Relaxed point defects in Na2Al2Si2Te2Se5S (P-1)

Each is one defect in a periodic cell, named by the atoms that it adds and removes. Nearby atoms may have rearranged, and its site needn't be the most stable one. Unless it was free, the lattice is the bulk crystal's, which may come from another functional.

Te in place of one Na atom (Al8Na7S4Se20Si8Te9, charge +1), loosely relaxed in r2SCAN+rVV10:
56
Lattice="7.4513 7.265 -0.1171 -7.7501 7.5622 0.0818 -2.1151 1.8506 13.9141" pbc="T T T"
Se 5.729 6.167 0.523
Se -1.95 2.766 0.601
Se -1.99 6.449 0.597
Se -2.204 10.139 0.705
Na 0.947 6.769 1.442
Na -6.182 6.754 1.748
Si -1.958 4.603 1.95
Al 5.58 8.119 1.961
Si -2.113 11.962 1.999
Al -2.085 8.256 2.225
Se 3.418 8.072 3.048
Se -0.077 4.59 3.247
S -0.019 1.019 3.305
Te -4.057 4.338 3.374
Se -4.17 8.24 3.407
S -0.211 8.404 3.391
Se -0.392 11.979 3.536
Te -4.108 11.816 3.698
Al -0.292 6.577 4.623
Al -0.448 14.166 4.7
Si -3.943 6.458 4.795
Si 3.635 6.617 4.75
Na -1.653 2.769 5.047
Te -2.164 10.823 5.511
Se 5.435 7.061 6.065
Se -2.119 6.352 6.153
Te 1.721 6.45 6.308
Te -5.872 6.482 6.403
Te 3.454 10.189 7.498
Se -0.246 2.572 7.672
Se -0.365 9.635 7.706
Te -4.039 10.89 7.815
Na -0.832 6.657 8.808
Na -0.942 14.029 8.766
Si 1.491 10.007 9.01
Si -6.192 10.216 9.098
Al -2.012 2.664 9.314
Al -2.043 10.06 9.379
Te 1.626 12.211 10.229
Te 1.769 4.815 10.325
Se 1.653 8.181 10.355
Se -5.969 8.353 10.353
S -2.37 15.693 10.598
Se -2.103 4.63 10.712
S -2.254 8.291 10.703
Se -2.187 12.036 10.729
Al -0.288 8.347 11.782
Al -7.896 8.499 11.839
Si -0.195 4.599 11.943
Si -0.255 12.017 11.919
Na 3.435 9.901 12.03
Na -4.208 10.071 12.134
Se -0.123 13.885 13.206
Se -0.045 6.449 13.266
Se 0.079 10.21 13.273
Se -7.636 10.341 13.364

Te in place of one Na atom (Al8Na7S4Se20Si8Te9, charge -1), loosely relaxed in r2SCAN+rVV10:
56
Lattice="7.4513 7.265 -0.1171 -7.7501 7.5622 0.0818 -2.1151 1.8506 13.9141" pbc="T T T"
Se 5.494 6.227 0.518
Se -2.258 2.688 0.707
Se -2.36 6.399 0.698
Se -2.338 10.145 0.686
Na 1.391 5.928 1.617
Na -6.427 6.554 1.757
Si -2.228 4.577 2.008
Si -2.373 11.982 1.99
Al 5.433 8.07 2.074
Al -2.083 8.388 2.356
S 0.115 7.947 2.724
Se -4.455 8.249 3.139
S -0.161 0.828 3.426
Te 3.331 4.255 3.385
Se -0.462 4.386 3.448
Se 3.482 8.194 3.445
Se -0.552 11.862 3.403
Te -4.215 4.381 3.587
Al -0.274 6.584 4.405
Si -4.164 6.659 4.665
Al -0.592 13.894 4.741
Si 3.597 6.358 4.768
Te -1.659 9.726 4.903
Na -1.844 2.332 5.224
Se -2.187 7.165 5.847
Te 1.579 6.233 6.226
Se -2.387 14.008 6.297
Te -5.957 6.379 6.4
Te -4.05 10.33 7.52
Te 3.557 10.329 7.59
Se -0.008 2.549 7.719
Se -0.038 10.091 7.75
Na -0.222 7.003 8.727
Na -0.491 14.326 8.787
Al -1.98 10.19 9.128
Al -1.826 2.748 9.241
Si 1.663 10.219 9.23
Si -5.926 10.298 9.174
Se -1.928 4.823 10.433
S -2.071 8.364 10.424
Se -2.112 12.222 10.415
Te 1.917 4.867 10.456
S -2.272 15.794 10.526
Se 1.841 8.43 10.629
Te 1.806 12.336 10.607
Se -5.855 8.553 10.653
Al -0.284 8.523 11.747
Si -0.167 4.712 11.85
Al -7.897 8.628 11.916
Si -0.375 12.127 11.878
Na 4.061 10.14 12.175
Na -3.546 10.048 12.288
Se -0.119 6.567 13.15
Se -0.405 13.956 13.239
Se -0.534 10.344 13.296
Se -8.021 10.526 13.401

Te in place of one Al atom (Al7Na8S4Se20Si8Te9, charge +1), relaxed in r2SCAN+rVV10:
56
Lattice="7.4513 7.265 -0.1171 -7.7501 7.5622 0.0818 -2.1151 1.8506 13.9141" pbc="T T T"
Se -2.297 6.208 0.467
Se 5.473 6.18 0.555
Se -2.134 10.033 0.58
Se -2.474 2.553 0.773
Na 1.761 6.723 1.604
Na -6.439 6.848 1.656
Si -1.9 4.464 1.895
Si -2.011 11.866 1.924
Al -2.188 8.057 1.984
Al 5.424 7.988 2.157
Se 0.266 4.39 2.611
Se -0.059 11.859 3.133
S -0.252 8.174 3.196
Se -4.202 8.104 3.283
Te -4.014 11.52 3.42
S -0.169 0.869 3.485
Se 3.486 7.977 3.657
Te -3.477 4.35 3.948
Te -0.436 6.144 4.556
Al -0.336 13.774 4.588
Si 3.814 6.015 4.764
Si -3.862 6.675 5.017
Na -1.564 10.043 4.998
Na -1.843 1.864 5.524
Se -2.111 13.553 6.203
Te 1.851 5.475 6.29
Se -2.237 7.46 6.395
Te -5.886 6.513 6.451
Te 3.436 10.382 7.538
Se -0.264 10.183 7.637
Te -4.276 10.52 7.552
Se -0.235 2.848 7.769
Na -0.51 6.81 8.731
Na -0.691 14.393 8.778
Al -2.108 10.311 9.14
Si 1.487 10.283 9.083
Si -6.165 10.434 9.23
Al -2.041 2.893 9.334
S -2.251 8.447 10.35
Se -2.273 12.321 10.424
Te 1.772 4.998 10.479
S 5.344 8.324 10.466
Se 1.621 8.483 10.457
Se -5.991 8.601 10.54
Te 1.625 12.391 10.472
Se -2.148 4.906 10.617
Al -0.45 8.562 11.67
Si -0.492 12.227 11.841
Si -0.297 4.826 11.919
Al -7.998 8.716 11.893
Na -3.671 10.12 12.16
Na 3.858 10.115 12.217
Se -0.279 6.699 13.184
Se -0.649 10.402 13.21
Se -0.456 14.04 13.21
Se -7.974 10.592 13.412

Na in place of one Se atom (Al8Na9S4Se19Si8Te8, charge +1), loosely relaxed in r2SCAN+rVV10:
56
Lattice="7.4513 7.265 -0.1171 -7.7501 7.5622 0.0818 -2.1151 1.8506 13.9141" pbc="T T T"
Se -2.233 6.211 0.622
Se -2.39 10.266 0.705
Se -2.361 2.498 0.769
Na 1.313 6.349 1.738
Na -5.849 6.474 1.988
Al 5.453 7.64 2
Si -2.25 12.277 2.042
Si -2.107 4.399 2.063
Al -2.107 8.199 2.068
S -7.822 8.277 3.243
Se 3.47 7.99 3.279
S -0.218 8.224 3.253
Se -0.38 11.859 3.33
Se -0.231 4.373 3.354
Se -4.061 8.289 3.48
Te -4.211 11.736 3.599
Te -4.079 4.282 3.672
Al -0.337 6.448 4.612
Al -0.434 13.864 4.614
Si 3.623 6.311 4.813
Si -3.915 6.507 4.896
Na -1.7 2.261 5.038
Na -1.798 9.793 5.069
Se -2.085 6.666 6.234
Se -2.255 14.173 6.18
Te 1.652 6.29 6.315
Te -5.893 6.526 6.41
Te -4.141 10.407 7.621
Te 3.462 10.416 7.55
Se -0.254 10.115 7.74
Se -0.137 2.581 7.763
Na -0.383 7.049 8.742
Na -0.68 14.386 8.765
Si 1.547 10.293 9.129
Al -2.113 10.196 9.233
Si -6.062 10.342 9.194
Al -1.962 2.895 9.274
Te 1.792 4.97 10.392
Se -1.978 4.969 10.493
S 5.36 8.381 10.52
Se -2.185 12.265 10.472
Te 1.645 12.432 10.507
S -2.19 8.416 10.558
Se 1.687 8.541 10.584
Se -5.943 8.637 10.702
Al -0.371 8.594 11.826
Si -0.216 4.833 11.93
Si -0.43 12.209 11.932
Al -7.98 8.789 11.957
Na -3.493 3.276 12.248
Na -3.659 10.12 12.332
Na -3.651 13.986 12.4
Se -0.037 6.684 13.263
Se -0.647 14.08 13.26
Se -0.574 10.443 13.362
Se -8.1 10.643 13.472

Na in place of one Se atom (Al8Na9S4Se19Si8Te8, charge -1), loosely relaxed in r2SCAN+rVV10:
56
Lattice="7.4513 7.265 -0.1171 -7.7501 7.5622 0.0818 -2.1151 1.8506 13.9141" pbc="T T T"
Se -2.076 2.523 0.423
Se 5.739 6.089 0.464
Se -2.148 10.06 0.661
Se -1.59 6.283 0.864
Na 0.54 3.034 1.451
Na -6.378 6.609 1.793
Na 1.186 6.969 1.758
Al 5.485 8.078 1.793
Si -2.11 11.903 1.954
Al -1.958 8.18 2.191
Si -1.207 4.984 2.89
Se 3.471 8.094 3.207
Se -4.111 8.174 3.338
S -0.203 0.962 3.357
Te -4.259 11.753 3.352
Se -0.34 11.927 3.41
S -0.235 8.627 3.553
Te -3.584 4.376 3.656
Si 3.517 6.33 4.625
Al -0.617 6.674 4.577
Al -0.528 13.977 4.627
Si -3.959 6.513 4.92
Na -2.152 9.917 5.108
Na -2.006 2.135 5.202
Te 1.506 6.038 6.076
Se -2.422 14.015 6.116
Se -2.244 7.036 6.35
Te -5.996 6.569 6.418
Te 3.455 10.333 7.545
Te -4.139 10.451 7.637
Se -0.206 2.611 7.72
Se -0.35 10.025 7.664
Na -0.503 6.787 8.701
Na -0.735 14.268 8.727
Si 1.459 10.182 9.027
Si -6.112 10.304 9.143
Al -1.981 2.763 9.322
Al -2.12 10.156 9.275
Te 1.646 12.325 10.336
Te 1.805 4.891 10.357
Se 1.63 8.352 10.375
S -2.205 8.324 10.55
Se -5.947 8.525 10.542
Se -2.053 4.758 10.646
Se -2.22 12.169 10.599
S -2.35 15.779 10.592
Al -0.341 8.452 11.76
Si -0.171 4.708 11.91
Al -7.929 8.601 11.914
Si -0.343 12.136 11.887
Na 3.555 9.947 12.068
Na -3.661 9.987 12.384
Se -0.029 6.556 13.247
Se -0.205 13.96 13.245
Se -0.282 10.318 13.26
Se -7.731 10.482 13.419

Na in place of one Te atom (Al8Na9S4Se20Si8Te7, charge +3), loosely relaxed in r2SCAN+rVV10:
56
Lattice="7.4513 7.265 -0.1171 -7.7501 7.5622 0.0818 -2.1151 1.8506 13.9141" pbc="T T T"
Se -2.054 6.624 0.636
Se 5.249 6.499 0.74
Se -2.425 10.371 0.71
Se -1.962 2.86 0.819
Na 1.025 2.741 1.417
Na 1.025 7.073 1.452
Si -1.757 12.202 1.733
Na -5.837 6.578 1.811
Si -1.948 4.807 2.027
Al -2.098 8.45 2.217
Al 5.42 8.351 2.38
Se 0.017 4.899 3.22
S -0.232 8.692 3.414
Te -4.004 4.563 3.485
Se -4.115 8.586 3.53
Se -0.411 12.164 3.474
Se 3.379 8.176 3.622
S -0.176 1.244 3.692
Al -0.191 6.855 4.666
Si -3.933 6.702 4.841
Al -0.505 14.221 4.868
Na -2.008 10.076 5.193
Na -1.352 3.577 5.383
Si 3.625 7.533 5.777
Se -2.069 6.676 6.148
Te 1.642 6.203 6.415
Te -5.837 6.432 6.422
Se -2.328 13.811 6.377
Te 3.581 9.81 7.316
Se -0.317 9.864 7.593
Te -4.051 10.291 7.614
Se -0.111 2.265 7.67
Na -0.616 6.676 8.746
Na -0.738 14.011 8.829
Si 1.511 9.922 8.903
Si -6.03 10.071 9.091
Al -1.841 2.462 9.296
Al -2.044 10.002 9.267
Te 1.786 12.142 10.106
Se 1.728 8.088 10.207
Te -5.85 12.238 10.369
Se -5.869 8.283 10.478
Se -2.024 4.513 10.55
S -2.132 8.22 10.604
S -2.318 15.574 10.646
Se -2.082 11.972 10.658
Al -0.194 8.276 11.679
Si -0.112 4.514 11.798
Si -0.133 11.936 11.804
Al -7.831 8.393 11.871
Na 3.505 9.839 11.985
Na -3.981 10.033 12.038
Se -0.012 6.355 13.155
Se 0.267 10.128 13.15
Se -0.016 13.75 13.178
Se -7.659 10.313 13.356

Na in place of one Te atom (Al8Na9S4Se20Si8Te7, charge -1), relaxed in r2SCAN+rVV10:
56
Lattice="7.4513 7.265 -0.1171 -7.7501 7.5622 0.0818 -2.1151 1.8506 13.9141" pbc="T T T"
Se 5.85 6.147 0.336
Se -1.756 10.122 0.525
Se -1.738 6.324 0.609
Se -1.948 2.69 0.734
Na 1.211 6.683 1.608
Na 0.786 13.469 1.64
Si -2.668 11.92 1.864
Si -1.9 4.543 2.027
Al 5.551 7.883 1.951
Al -1.874 8.299 2.019
Se 3.53 7.691 3.212
Se -3.977 8.36 3.245
S -0.093 0.864 3.372
Te -4.062 4.472 3.391
S -0.132 8.366 3.401
Na -5.19 10.983 3.376
Se -0.153 4.51 3.531
Se -0.834 11.9 3.496
Al -0.63 13.936 4.705
Si 3.669 5.861 4.837
Si -3.947 6.621 4.754
Al -0.231 6.607 4.76
Na -2.182 2.141 5.066
Na -1.867 9.72 5.164
Se -2.176 6.763 6.173
Te -5.887 6.572 6.296
Se -2.33 14.297 6.33
Te 1.707 6.657 6.435
Te 3.541 10.467 7.529
Se -0.146 2.74 7.642
Te -4.062 10.559 7.608
Se -0.304 10.248 7.677
Na -0.518 6.769 8.745
Na -0.749 14.154 8.764
Si 1.544 10.232 9
Si -6.08 10.392 9.075
Al -1.894 2.81 9.277
Al -2.065 10.256 9.298
Se 1.7 8.382 10.311
Te 1.873 4.931 10.385
Se -5.921 8.554 10.412
Te 1.719 12.351 10.359
S -2.134 8.429 10.573
S -2.288 15.838 10.556
Se -1.992 4.781 10.659
Se -2.176 12.21 10.697
Al -0.237 8.504 11.751
Si -0.117 4.721 11.942
Al -7.855 8.667 11.863
Si -0.265 12.145 11.919
Na 3.635 9.993 12.084
Na -4.112 10.189 12.177
Se 0.003 6.6 13.237
Se -0.049 14.025 13.195
Se -0.035 10.338 13.292
Se -7.732 10.492 13.429

Na in place of one Te atom (Al8Na9S4Se20Si8Te7, charge +2, atomic moments summing to 0.5 μB), loosely relaxed in r2SCAN+rVV10:
56
Lattice="7.4513 7.265 -0.1171 -7.7501 7.5622 0.0818 -2.1151 1.8506 13.9141" pbc="T T T"
Se 5.123 6.483 0.748
Se -1.995 6.629 0.676
Se -1.892 2.869 0.83
Se -2.473 10.345 0.766
Si -1.277 12.247 1.297
Na 1.117 2.7 1.533
Na 1.114 7.152 1.583
Na -5.691 6.482 1.786
Si -1.882 4.805 2.044
Al -2.077 8.485 2.234
Al 5.434 8.285 2.32
Se 0.081 4.921 3.244
Se -0.294 12.204 3.37
Te -3.945 4.515 3.482
S -0.258 8.709 3.517
Se 3.387 8.166 3.615
Se -4.095 8.533 3.57
S -0.213 1.249 3.708
Al -0.217 6.847 4.722
Al -0.473 14.153 4.772
Si -3.924 6.647 4.869
Na -2.027 10.467 5.044
Na -1.333 3.503 5.325
Si 3.624 7.5 5.75
Se -2.074 6.527 6.197
Se -2.316 13.779 6.312
Te -5.844 6.447 6.437
Te 1.642 6.208 6.454
Te 3.547 9.796 7.313
Se -0.379 9.785 7.587
Te -4.082 10.209 7.6
Se -0.148 2.261 7.682
Na -0.661 6.716 8.782
Na -0.757 14.034 8.779
Si 1.463 9.91 8.886
Si -6.058 10.078 9.092
Al -1.892 2.468 9.294
Al -2.093 9.985 9.279
Te 1.733 12.142 10.063
Se 1.686 8.117 10.246
Te -5.91 12.255 10.36
Se -5.875 8.318 10.506
Se -2.079 4.508 10.561
Se -2.113 11.988 10.622
S -2.343 15.561 10.629
S -2.186 8.238 10.656
Al -0.242 8.285 11.716
Si -0.162 4.515 11.804
Si -0.164 11.936 11.775
Al -7.861 8.394 11.858
Na 3.541 9.776 12.121
Na -4.05 10.23 12.2
Se 0.001 13.746 13.141
Se -0.058 6.344 13.163
Se 0.216 10.158 13.157
Se -7.737 10.304 13.351

Al in place of one S atom (Al9Na8S3Se20Si8Te8, charge +1), loosely relaxed in r2SCAN+rVV10:
56
Lattice="7.4513 7.265 -0.1171 -7.7501 7.5622 0.0818 -2.1151 1.8506 13.9141" pbc="T T T"
Se -2.342 2.932 0.385
Se -2.251 6.492 0.566
Se -2.248 10.225 0.705
Se 6.133 6.399 1.028
Na 0.844 6.623 1.346
Na -5.993 6.343 1.817
Si -2.086 4.633 1.874
Al 5.062 8.516 1.94
Al -2.232 8.298 2.152
Si -2.038 11.953 2.179
Se 2.979 8.111 2.964
Se -0.157 4.479 3.106
Al -0.354 0.796 3.388
S -0.373 8.28 3.353
Te -4.046 4.357 3.471
Te -4.141 11.848 3.513
Se -4.157 8.318 3.627
Se -0.295 11.575 3.606
Al -0.24 6.43 4.546
Si 3.588 6.548 4.5
Al -0.074 13.633 4.737
Si -3.888 6.447 4.91
Na -1.96 9.646 5.275
Na -1.747 3.394 5.444
Se 5.585 7.169 5.505
Te 1.765 6.235 6.189
Se -1.994 6.351 6.182
Te -5.667 6.204 6.639
Te 3.499 9.913 7.5
Te -4.099 10.438 7.615
Se -0.106 2.419 7.7
Se -0.267 9.994 7.686
Na -0.472 6.899 8.749
Na -0.711 14.236 8.724
Si 1.562 10.114 9.051
Si -6.056 10.268 9.16
Al -1.929 2.655 9.265
Al -2.077 10.128 9.25
Te 1.688 12.287 10.336
Te 1.795 4.879 10.368
Se -2.064 4.71 10.51
S -2.193 8.325 10.548
Se 1.69 8.343 10.468
Se -2.194 12.164 10.517
Se -5.868 8.51 10.585
S -2.303 15.7 10.561
Al -0.328 8.434 11.762
Si -0.347 12.104 11.832
Si -0.241 4.679 11.879
Al -7.896 8.603 11.888
Na 3.926 9.849 12.173
Na -3.799 10.233 12.162
Se -0.131 6.523 13.226
Se -0.297 13.928 13.188
Se -0.269 10.323 13.254
Se -7.983 10.471 13.417

Al in place of one S atom (Al9Na8S3Se20Si8Te8, charge +3), loosely relaxed in r2SCAN+rVV10:
56
Lattice="7.4513 7.265 -0.1171 -7.7501 7.5622 0.0818 -2.1151 1.8506 13.9141" pbc="T T T"
Se 5.636 6.43 0.348
Se -2.219 10.141 0.592
Se -1.672 2.682 0.755
Se -2.037 6.308 0.772
Al 4.089 8.201 0.979
Al -0.158 0.783 1.602
Na -4.913 6.279 1.609
Na 0.902 6.584 1.599
Si -2.067 12.019 1.872
Al -2.083 8.329 2.205
Si -1.902 4.559 2.261
Se -0.111 12.161 2.943
Se 3.002 8.225 3.029
Te -4.037 11.904 3.432
Se -0.012 4.56 3.496
Se -4.093 8.359 3.498
S -0.278 8.457 3.463
Te -3.943 4.288 3.729
Al -0.206 14.359 3.942
Si 3.755 6.608 4.465
Al -0.203 6.664 4.793
Si -3.842 6.591 4.92
Na -1.853 10.103 5.182
Na -1.61 2.929 5.439
Se 5.722 7.236 5.433
Te -6.018 6.636 6.104
Te 1.991 6.442 6.234
Se -2.057 6.736 6.322
Te 3.494 10.374 7.645
Se -0.331 9.775 7.74
Te -4.158 10.192 7.848
Se -0.133 2.552 7.928
Na -0.904 14.219 8.655
Na -0.572 6.615 8.919
Si 1.478 10.06 9.076
Al -1.967 2.723 9.434
Al -2.063 9.955 9.386
Si -6.093 10.184 9.41
Te 1.69 12.3 10.283
Se 1.703 8.187 10.383
S -2.468 15.708 10.646
Se -2.154 11.973 10.7
Se -2.066 4.698 10.844
S -2.133 8.256 10.838
Se -6.047 8.437 10.884
Te -5.911 12.254 10.865
Na 3.5 10.002 11.809
Al -0.174 8.252 11.859
Si -0.244 12.132 11.881
Al -8.138 8.47 12.063
Si -0.257 4.633 12.19
Na -3.868 10.027 12.247
Se -0.014 10.236 13.361
Se -0.602 13.791 13.37
Se -0.037 6.483 13.499
Se -8.139 10.326 13.768

Al in place of one S atom (Al9Na8S3Se20Si8Te8, charge -1), relaxed in r2SCAN+rVV10:
56
Lattice="7.4513 7.265 -0.1171 -7.7501 7.5622 0.0818 -2.1151 1.8506 13.9141" pbc="T T T"
Se 5.901 6.174 0.437
Se -2.172 6.365 0.508
Se -2.283 2.715 0.567
Se -2.262 10.143 0.693
Na -6.381 6.272 1.775
Na 1.442 6.476 1.809
Si -2.19 4.536 1.9
Al 6.127 8.161 1.946
Si -2.151 12.031 2.021
Al -2.215 8.174 2.078
Se 3.803 8.076 3.116
Se -0.392 4.374 3.335
S -0.359 8.268 3.326
Te -4.24 4.323 3.415
Se -4.269 8.209 3.434
Te -4.29 11.829 3.397
Al -6.967 9.297 3.587
Se -0.507 11.993 3.569
Al -0.437 6.448 4.614
Si 3.729 6.419 4.658
Al -0.427 14.326 4.656
Si -4.055 6.404 4.859
Na -1.999 9.851 5.068
Na -2.13 2.401 5.168
Te 1.687 6.386 6.135
Se -2.205 6.563 6.21
Se -2.326 14.211 6.246
Te -5.939 6.152 6.449
Te 3.495 10.289 7.569
Te -4.133 10.42 7.59
Se -0.126 2.565 7.679
Se -0.293 9.948 7.661
Na -0.455 6.811 8.735
Na -0.612 14.257 8.717
Si 1.503 10.135 9.053
Al -2.105 10.13 9.215
Si -6.08 10.3 9.151
Al -1.907 2.719 9.269
Te 1.836 4.865 10.433
Te 1.662 12.27 10.392
Se -2.021 4.764 10.53
S -2.199 8.324 10.516
Se 1.674 8.368 10.471
Se -2.189 12.17 10.49
S -2.336 15.742 10.526
Se -5.913 8.531 10.569
Al -0.358 8.443 11.771
Si -0.215 4.686 11.914
Al -7.936 8.616 11.879
Si -0.383 12.082 11.867
Na 3.865 10.049 12.116
Na -3.647 10.187 12.265
Se -0.172 6.543 13.242
Se -0.272 13.931 13.177
Se -0.454 10.301 13.296
Se -8.017 10.465 13.422

Al in place of one S atom (Al9Na8S3Se20Si8Te8, charge +2, atomic moments summing to 0.5 μB), loosely relaxed in r2SCAN+rVV10:
56
Lattice="7.4513 7.265 -0.1171 -7.7501 7.5622 0.0818 -2.1151 1.8506 13.9141" pbc="T T T"
Se 5.538 6.352 0.351
Se -2.339 10.061 0.616
Se -1.692 2.596 0.814
Se -2.086 6.26 0.773
Al 4.039 8.162 0.994
Al -0.187 0.591 1.647
Na -4.977 6.319 1.616
Na 0.89 6.446 1.555
Si -2.178 11.962 1.864
Si -1.97 4.495 2.245
Al -2.144 8.256 2.236
Se -0.225 12.063 2.957
Se 2.977 8.153 3.063
Te -4.125 11.83 3.443
Se -0.084 4.477 3.488
S -0.32 8.357 3.47
Se -4.122 8.314 3.578
Te -4.009 4.247 3.712
Al -0.313 14.27 3.989
Si 3.69 6.519 4.495
Al -0.259 6.563 4.799
Si -3.884 6.52 4.955
Na -1.623 10.329 5.133
Na -1.662 2.809 5.423
Se -2.109 14.641 5.61
Te -6.08 6.489 6.116
Te 1.924 6.332 6.254
Se -2.085 6.549 6.35
Te 3.519 10.4 7.631
Se -0.269 9.838 7.773
Te -4.11 9.913 7.795
Se -0.086 2.42 7.854
Na -0.765 14.298 8.777
Na -0.517 6.8 8.905
Si 1.541 10.175 9.113
Si -6.05 10.269 9.339
Al -1.889 2.772 9.382
Al -2.038 9.998 9.385
Te 1.951 5.009 10.262
Te 1.743 12.409 10.349
Se 1.796 8.404 10.516
S 5.314 8.22 10.551
Se -1.909 4.799 10.675
Se -2.123 12.032 10.672
S -2.095 8.326 10.863
Se -6.074 8.66 10.987
Si 0.013 4.673 11.943
Al -0.145 8.342 11.902
Na 3.768 10.199 11.899
Si -0.228 12.17 11.894
Al -8.188 8.613 12.166
Na -3.899 10.203 12.19
Se -0.622 13.834 13.347
Se 0.07 6.494 13.38
Se -0.068 10.306 13.423
Se -8.303 10.284 13.941

Al in place of one Se atom (Al9Na8S4Se19Si8Te8, charge -1), loosely relaxed in r2SCAN+rVV10:
56
Lattice="7.4513 7.265 -0.1171 -7.7501 7.5622 0.0818 -2.1151 1.8506 13.9141" pbc="T T T"
Se -2.308 2.64 0.743
Se -2.179 6.228 0.728
Se -2.469 9.814 0.755
Al 5.342 7.671 1.675
Na 1.206 6.38 1.807
Si -2.354 11.924 1.773
Na -5.825 6.592 1.879
Si -2.134 4.411 2.106
Al -2.149 8.049 2.259
S -0.174 0.694 3.026
Se -0.387 11.785 3.028
Se 3.415 8.012 3.231
Se -0.29 4.327 3.457
S -0.292 8.151 3.485
Te -4.29 11.61 3.509
Te -4.144 4.236 3.662
Se -4.083 8.19 3.679
Al -0.509 13.769 4.347
Si 3.584 6.249 4.635
Al -0.389 6.344 4.787
Na -1.783 2.058 4.94
Si -3.965 6.371 5.02
Na -1.806 10.067 4.997
Se -2.263 13.944 5.998
Te 1.729 6.231 6.324
Te -6.088 6.333 6.339
Se -2.155 6.445 6.406
Te 3.518 10.41 7.507
Te -4.115 10.28 7.624
Se -0.069 2.811 7.697
Se -0.262 9.997 7.656
Na -0.625 14.554 8.631
Na -0.323 7.055 8.782
Si 1.554 10.268 9.036
Al -1.885 2.981 9.244
Al -2.058 10.225 9.229
Si -6.034 10.418 9.209
S 5.402 8.417 10.369
Se -2.124 12.331 10.384
Te 1.716 12.416 10.378
Te 1.983 4.979 10.503
Se 1.755 8.537 10.486
Se -1.905 5.022 10.551
S -2.126 8.483 10.62
Se -5.946 8.662 10.661
Al -0.249 8.66 11.806
Si -0.366 12.273 11.836
Si -0.101 4.848 11.941
Al -8.013 8.786 11.883
Na 3.99 10.335 12.164
Na -3.573 10.316 12.324
Se -0.493 14.1 13.187
Se 0.088 6.744 13.278
Se -0.44 10.52 13.309
Se -8.143 10.638 13.431
Al 3.257 7.673 13.645

Al in place of one Te atom (Al9Na8S4Se20Si8Te7, charge -1), loosely relaxed in r2SCAN+rVV10:
56
Lattice="7.4513 7.265 -0.1171 -7.7501 7.5622 0.0818 -2.1151 1.8506 13.9141" pbc="T T T"
Se 5.994 6.115 0.174
Se -1.919 2.688 0.555
Se -1.919 9.907 0.669
Se -2.296 6.471 0.857
Na 0.707 6.845 1.457
Si -2.5 11.907 1.5
Na 0.881 13.272 1.723
Al 5.63 7.919 1.799
Si -2.063 4.476 1.982
Al -2.511 8.282 2.635
Se 3.544 7.817 3.007
Se -0.08 4.475 3.186
S -7.716 8.343 3.225
Te -4.059 4.146 3.506
S -0.413 8.302 3.529
Al -3.362 11.797 3.721
Se -0.854 11.866 3.694
Se -4.114 9.613 3.916
Si -3.688 6.528 4.479
Si 3.79 6.312 4.748
Al -0.255 6.385 4.659
Al -0.433 14.028 4.676
Na -1.596 2.485 4.905
Na -1.829 9.175 5.702
Te -5.668 6.633 6.15
Se -2.063 6.188 6.198
Se -2.22 14.619 6.19
Te 1.795 6.446 6.266
Te 3.468 10.331 7.498
Se -0.142 2.775 7.666
Te -4.09 10.576 7.677
Se -0.364 10.553 7.741
Na -0.705 13.997 8.689
Na -0.643 6.628 8.752
Si 1.504 10.256 9.014
Si -6.101 10.381 9.136
Al -1.947 2.757 9.245
Al -2.117 10.289 9.364
Se 1.599 8.319 10.21
Se -5.968 8.523 10.44
Te 1.712 12.334 10.435
Te 1.822 4.901 10.469
S -2.171 8.398 10.547
S -2.32 15.761 10.492
Se -2.063 4.727 10.64
Se -2.252 12.185 10.822
Al -0.275 8.439 11.726
Al -7.928 8.628 11.861
Na 3.528 9.941 11.945
Si -0.212 4.674 11.968
Si -0.301 12.099 11.959
Na -4.092 10.029 12.249
Se -0.096 13.986 13.208
Se -0.104 6.569 13.253
Se -0.02 10.256 13.288
Se -7.875 10.44 13.444

Al in place of one Te atom (Al9Na8S4Se20Si8Te7, charge -3), relaxed in r2SCAN+rVV10:
56
Lattice="7.4513 7.265 -0.1171 -7.7501 7.5622 0.0818 -2.1151 1.8506 13.9141" pbc="T T T"
Se 6.054 6.282 0.302
Se -1.852 10.153 0.532
Se -2.082 2.811 0.616
Se -2.692 6.527 0.945
Na 1.273 6.646 1.848
Si -2.23 12.059 1.824
Al 5.641 8.058 1.868
Na -6.066 6.635 1.95
Si -2.294 4.544 2.123
Al -2.354 8.559 2.317
Al 3.289 4.322 2.763
Se 3.607 7.92 3.121
S 0 0.975 3.296
Se -0.324 4.588 3.268
Se -0.41 12.03 3.318
S -0.382 8.328 3.413
Se -4.097 9.566 3.59
Te -4.149 4.097 3.724
Si 3.709 5.991 4.513
Si -3.853 6.619 4.646
Al -0.465 14.033 4.637
Al -0.397 6.516 4.727
Na -1.758 2.38 4.994
Na -1.68 10.129 5.125
Se -2.281 14.298 6.147
Te 1.762 6.356 6.165
Te -5.854 6.535 6.321
Se -2.14 6.463 6.319
Te 3.457 10.3 7.529
Te -4.072 10.256 7.632
Se -0.117 2.422 7.671
Se -0.309 9.926 7.773
Na -0.416 6.793 8.634
Na -0.663 14.115 8.572
Si 1.539 10.123 9.088
Si -6.063 10.243 9.128
Al -1.929 2.646 9.217
Al -2.124 10.033 9.335
Te 1.768 4.865 10.307
Te 1.594 12.278 10.404
Se -2.048 4.672 10.503
Se 1.736 8.34 10.484
S -2.32 15.656 10.471
S -2.12 8.213 10.63
Se -5.909 8.51 10.611
Se -2.28 12.027 10.649
Al -0.252 8.359 11.847
Si -0.209 4.668 11.858
Al -7.961 8.544 11.881
Si -0.413 12.039 11.943
Na 3.808 10.019 12.079
Na -3.745 9.856 12.449
Se -0.351 13.898 13.239
Se -0.037 6.451 13.301
Se -0.255 10.237 13.344
Se -7.976 10.441 13.357
